Relaxed crystal structures

KNb6Te8 (P-3), relaxed in r2SCAN+rVV10:
{"group": "P-3", "cell": {"a": 10.784, "c": 3.687}, "sites": [["K", "1a", 0, 0, 0], ["Nb", "6g", 0.0997, 0.4887, 0.2482], ["Te", "2d", "1/3", "2/3", 0.7492], ["Te", "6g", 0.0635, 0.7259, 0.2537]]}

Nb2MnH2 (P-3), relaxed in r2SCAN+rVV10:
{"group": "P-3", "cell": {"a": 8.297, "c": 2.885}, "sites": [["Mn", "1a", 0, 0, 0], ["Mn", "2d", "1/3", "2/3", 0.0008], ["Nb", "6g", 0.3362, 0.0017, 0.355], ["H", "6g", 0.4226, 0.178, 0.8573]]}

Nb2MnH2 (P-3), no spin, relaxed in r2SCAN+rVV10:
{"group": "P-3", "cell": {"a": 7.802, "c": 2.873}, "sites": [["Mn", "1a", 0, 0, 0], ["Mn", "2d", "1/3", "2/3", -0.2407], ["Nb", "6g", 0.3061, -0.0433, 0.2698], ["H", "6g", 0.5111, 0.1647, 0.7559]]}

NiNb6S8 (P-3), relaxed in r2SCAN+rVV10:
{"group": "P-3", "cell": {"a": 9.506, "c": 3.368}, "sites": [["Ni", "1a", 0, 0, 0], ["Nb", "6g", 0.1119, 0.4861, 0.2502], ["S", "2d", "1/3", "2/3", 0.75], ["S", "6g", 0.0546, 0.7187, 0.2489]]}

Cr2NbN2 (P-3), relaxed in r2SCAN+rVV10:
{"group": "P-3", "cell": {"a": 8.385, "c": 2.786}, "sites": [["Nb", "1a", 0, 0, 0], ["Nb", "2d", "1/3", "2/3", 0.7507], ["Cr", "6g", 0.302, 1.0049, 0.2518], ["N", "6g", 0.4499, 0.1871, 0.7468]]}

Cr2NbN2 (P-3), no spin, relaxed in r2SCAN+rVV10:
{"group": "P-3", "cell": {"a": 8.216, "c": 2.769}, "sites": [["Nb", "1a", 0, 0, 0], ["Nb", "2d", "1/3", "2/3", 0.7452], ["Cr", "6g", 0.3086, 1.009, 0.2575], ["N", "6g", 0.442, 0.1902, 0.7549]]}

NbV2Se2 (P-3), relaxed in r2SCAN+rVV10:
{"group": "P-3", "cell": {"a": 9.98, "c": 3.2}, "sites": [["Nb", "1a", 0, 0, 0], ["Nb", "2d", "1/3", "2/3", 0.7104], ["V", "6g", 0.226, 0.9691, 0.3115], ["Se", "6g", 0.451, 0.1353, 0.7811]]}

NbV2Se2 (I4/mmm), relaxed in r2SCAN+rVV10:
{"group": "I4/mmm", "cell": {"a": 3.242, "c": 16.821}, "sites": [["Nb", "2a", 0, 0, 0], ["V", "4e", 0, 0, 0.4064], ["Se", "4e", 0, 0, 0.1614]]}

NbMn2C2 (P-3), relaxed in r2SCAN+rVV10:
{"group": "P-3", "cell": {"a": 7.996, "c": 2.942}, "sites": [["Nb", "1a", 0, 0, 0], ["Nb", "2d", "1/3", "2/3", 0.7475], ["Mn", "6g", 0.3142, -0.025, 0.2597], ["C", "6g", 0.4577, 0.1342, 0.7562]]}

NbMn2C2 (P-3), relaxed in PBEsol:
{"group": "P-3", "cell": {"a": 7.592, "c": 2.982}, "sites": [["Nb", "1a", 0, 0, 0], ["Nb", "2d", "1/3", "2/3", 0.7485], ["Mn", "6g", 0.305, 0.9622, 0.2591], ["C", "6g", 0.4497, 0.1164, 0.7541]]}

Fe2NbN2 (P-3), relaxed in r2SCAN+rVV10:
{"group": "P-3", "cell": {"a": 8.401, "c": 2.796}, "sites": [["Nb", "1a", 0, 0, 0], ["Nb", "2d", "1/3", "2/3", 0.7323], ["Fe", "6g", 0.3032, 0.0165, 0.2711], ["N", "6g", 0.4482, 0.2064, 0.7657]]}

Co2NbN2 (C2/m), relaxed in r2SCAN+rVV10:
{"group": "C2/m", "cell": {"a": 15.362, "b": 2.825, "c": 7.713, "beta": 111.89}, "sites": [["Co", "4i", 0.1634, 0, 0.2927], ["Co", "4i", 0.355, 0, 0.9917], ["Co", "4i", 0.4815, 0, 0.6784], ["Nb", "2a", 0, 0, 0], ["Nb", "4i", 0.3496, 0, 0.3279], ["N", "4i", 0.0825, 0, 0.8045], ["N", "4i", 0.0972, 0, 0.4494], ["N", "4i", 0.2594, 0, 0.7583]]}

NbCr2P2 (P-3), relaxed in r2SCAN:
{"group": "P-3", "cell": {"a": 9.61, "c": 3.116}, "sites": [["Nb", "1a", 0, 0, 0], ["Nb", "2d", "1/3", "2/3", 0.7316], ["Cr", "6g", 0.1962, 0.9069, 0.7233], ["P", "6g", 0.4458, 0.1453, 0.7722]]}

NbFe2C2 (P-1), relaxed in r2SCAN+rVV10:
{"group": "P-1", "cell": {"a": 2.908, "b": 7.42, "c": 7.666, "alpha": 73.01, "beta": 88.62, "gamma": 88.58}, "sites": [["Nb", "1a", 0, 0, 0], ["Nb", "2i", 0.2584, 0.3415, 0.3287], ["Fe", "2i", 0.2298, 0.7261, 0.2884], ["Fe", "2i", 0.24, 0.0004, 0.6421], ["Fe", "2i", 0.2874, 0.3366, 0.9797], ["C", "2i", 0.2146, 0.7639, 0.8578], ["C", "2i", 0.2558, 0.8411, 0.4749], ["C", "2i", 0.2606, 0.4302, 0.7107]]}

Cr2NbN2 (C2/m), relaxed in r2SCAN+rVV10:
{"group": "C2/m", "cell": {"a": 16.384, "b": 2.769, "c": 8.366, "beta": 118.62}, "sites": [["Cr", "4i", 0.1506, 0, 0.2895], ["Cr", "4i", 0.3408, 0, 1.0064], ["Cr", "4i", 0.4979, 0, 0.6858], ["Nb", "2a", 0, 0, 0], ["Nb", "4i", 0.3366, 0, 0.3358], ["N", "4i", 0.1082, 0, 0.7915], ["N", "4i", 0.0964, 0, 0.4471], ["N", "4i", 0.2744, 0, 0.7428]]}
